Relaxed structures: Fm-3m SrS(100) on Pm-3m RbGeI3(100)

4 cells of SrS(100) on 2 of RbGeI3(100), with [001] along [001]; the film is strained by −3.3% and −3.3% in the plane and +1.2% along its normal. The learned potential PET-MAD placed the film on the substrate, for up to three pairs of terminations. DFT then relaxed up to 6 Å on each side of the interface, with the rest of the substrate held and the rest of the film rigid, and the same atoms of each slab alone.

The interface (8 Ge, 24 I, 8 Rb, 24 S and 24 Sr atoms), relaxed in r2SCAN+rVV10:
88
Lattice="0 5.8259 0 -11.6519 0 0 0 0 56" pbc="T T F"
I -3.675 0.191 7.203
Ge -2.766 2.737 7.389
I -0.131 2.449 7.814
I -3.428 3.052 10.078
I -8.545 2.946 10.174
Rb -11.451 5.503 10.349
Rb -5.93 0.075 10.522
I -8.739 0 13.106
I -2.913 0 13.106
Ge -8.739 2.913 13.106
I -5.826 2.913 13.106
Ge -2.913 2.913 13.106
I 0 2.913 13.106
Rb -5.826 0 16.019
Rb 0 0 16.019
I -8.739 2.913 16.019
I -2.913 2.913 16.019
I -8.739 0 18.932
I -2.913 0 18.932
Ge -8.739 2.913 18.932
I -5.826 2.913 18.932
Ge -2.913 2.913 18.932
I 0 2.913 18.932
Rb -5.826 0 21.845
Rb 0 0 21.845
I -8.739 2.913 21.845
I -2.913 2.913 21.845
I -8.739 0 24.758
I -2.913 0 24.758
Ge -8.739 2.913 24.758
I -5.826 2.913 24.758
Ge -2.913 2.913 24.758
I 0 2.913 24.758
Rb -11.643 0.001 27.204
Rb -5.866 0.019 27.394
I -8.962 2.912 27.673
I -2.75 2.909 27.733
I -5.789 2.952 30.279
I -8.795 0.009 30.399
Ge -8.443 2.963 30.853
S -8.388 2.975 33.382
Sr -8.387 0.061 33.637
Sr -2.585 0.065 33.639
Sr -11.36 2.978 33.638
Sr -5.419 2.977 33.578
S -2.551 2.978 33.648
S -11.316 0.065 33.69
S -5.491 0.063 33.712
S -8.402 0.064 36.644
S -11.286 2.978 36.637
Sr -2.576 2.978 36.646
Sr -11.32 0.065 36.652
Sr -5.478 0.064 36.651
S -2.57 0.065 36.667
Sr -8.386 2.977 36.685
S -5.501 2.977 36.651
S -11.311 0.065 39.691
Sr -8.398 0.065 39.691
S -5.485 0.065 39.691
Sr -2.572 0.065 39.691
Sr -11.311 2.978 39.691
S -8.398 2.978 39.691
Sr -5.485 2.978 39.691
S -2.572 2.978 39.691
Sr -11.311 0.065 42.74
S -8.398 0.065 42.74
Sr -5.485 0.065 42.74
S -2.572 0.065 42.74
S -11.311 2.978 42.74
Sr -8.398 2.978 42.74
S -5.485 2.978 42.74
Sr -2.572 2.978 42.74
S -11.306 0.069 45.773
Sr -8.394 0.067 45.791
S -5.48 0.069 45.773
Sr -2.568 0.067 45.791
Sr -11.307 2.98 45.791
S -8.393 2.982 45.773
Sr -5.481 2.98 45.791
S -2.567 2.982 45.773
Sr -11.306 0.066 48.769
S -8.392 0.068 48.813
Sr -5.48 0.066 48.769
S -2.567 0.068 48.813
S -11.305 2.981 48.813
Sr -8.393 2.979 48.769
S -5.479 2.981 48.813
Sr -2.567 2.979 48.769

The strained slab of Fm-3m SrS(100) alone (24 S and 24 Sr atoms), relaxed in r2SCAN+rVV10:
48
Lattice="0 5.8259 0 -11.6519 0 0 0 0 28.8" pbc="T T F"
S -11.323 0.067 6.803
Sr -8.41 0.066 6.848
S -5.497 0.067 6.803
Sr -2.584 0.066 6.848
Sr -11.323 2.979 6.848
S -8.41 2.98 6.803
Sr -5.497 2.979 6.848
S -2.584 2.98 6.803
Sr -11.326 0.066 9.824
S -8.414 0.068 9.843
Sr -5.5 0.066 9.824
S -2.587 0.068 9.843
S -11.326 2.981 9.843
Sr -8.413 2.979 9.824
S -5.5 2.981 9.843
Sr -2.587 2.979 9.824
S -11.328 0.065 12.875
Sr -8.415 0.065 12.875
S -5.502 0.065 12.875
Sr -2.589 0.065 12.875
Sr -11.328 2.978 12.875
S -8.415 2.978 12.875
Sr -5.502 2.978 12.875
S -2.589 2.978 12.875
Sr -11.328 0.065 15.923
S -8.415 0.065 15.923
Sr -5.502 0.065 15.923
S -2.589 0.065 15.923
S -11.328 2.978 15.923
Sr -8.415 2.978 15.923
S -5.502 2.978 15.923
Sr -2.589 2.978 15.923
S -11.323 0.07 18.956
Sr -8.411 0.068 18.975
S -5.497 0.07 18.956
Sr -2.584 0.068 18.975
Sr -11.323 2.981 18.975
S -8.41 2.983 18.956
Sr -5.497 2.981 18.975
S -2.584 2.983 18.956
Sr -11.322 0.067 21.953
S -8.409 0.068 21.997
Sr -5.497 0.067 21.953
S -2.583 0.068 21.997
S -11.322 2.981 21.997
Sr -8.41 2.98 21.953
S -5.496 2.981 21.997
Sr -2.584 2.98 21.953
